Cubic NaInGeF6 from first principles

NaInGeF6 was derived from NaTlGeF6 (F-43m; itself a randomly generated crystal) by replacing Tl by In.

VASP relaxed the cell in PBEsol, with PBE PAW potentials (F, Na_pv, Ge_d, In_d), a 520 eV cutoff, Gaussian smearing of 0.02 eV. That geometry also served for the hybrid HSE06@PBE (GPAW). A copy was also relaxed with the machine-learned potential PET-MAD-S 1.6.

Computing times, on virtual CPUs of a shared server
Method | k-points | One run
PBEsol (VASP) | 5×5×5 | not given
r2SCAN (VASP) | 5×5×5 | not given
HSE06@PBE (GPAW) | 3×3×3 | 2.1 min on 2 CPUs
PET-MAD-S 1.6 | n/a | under 1 s on 1 CPU
One run is the wall time to compute the 9-atom cell from scratch, at fixed geometry with those k-points, plus any analysis of its bands, orbitals and charges, which differs between methods.

The HSE06@PBE k-mesh misses a band edge, which was reached by a step of 0.65 eV along the PBEsol bands.

The crystal is cubic (F-43m). Its primitive cell in fractional coordinates:
a, b, c = 5.842, 5.842, 5.842 Å; α, β, γ = 60°, 60°, 60°
F 0.4704 0.0296 0.0296
F 0.4704 0.0296 0.4704
F 0.0296 0.0296 0.4704
F 0.4704 0.4704 0.0296
F 0.0296 0.4704 0.0296
F 0.0296 0.4704 0.4704
Na 0.75 0.75 0.75
Ge 0.25 0.25 0.25
In 0.5 0.5 0.5

Property | PBEsol | HSE06@PBE | PET-MAD-S 1.6
Band gap (eV) | 3.99 | 5.13 | n/a
Formation energy (eV/atom) | −2.418 | n/a | −2.624
Volume per atom (Å³) | 15.66 | n/a | 15.80
Bulk modulus (GPa) | n/a | n/a | 35
Highest TO phonon at Γ (cm⁻¹) | 589 | n/a | 600

In PBEsol the gap is direct; the valence edge is mainly In s and F p; the conduction edge is mainly In p, F p and Ge s.

At 0 K, PBEsol finds no imaginary vibration at the zone centre.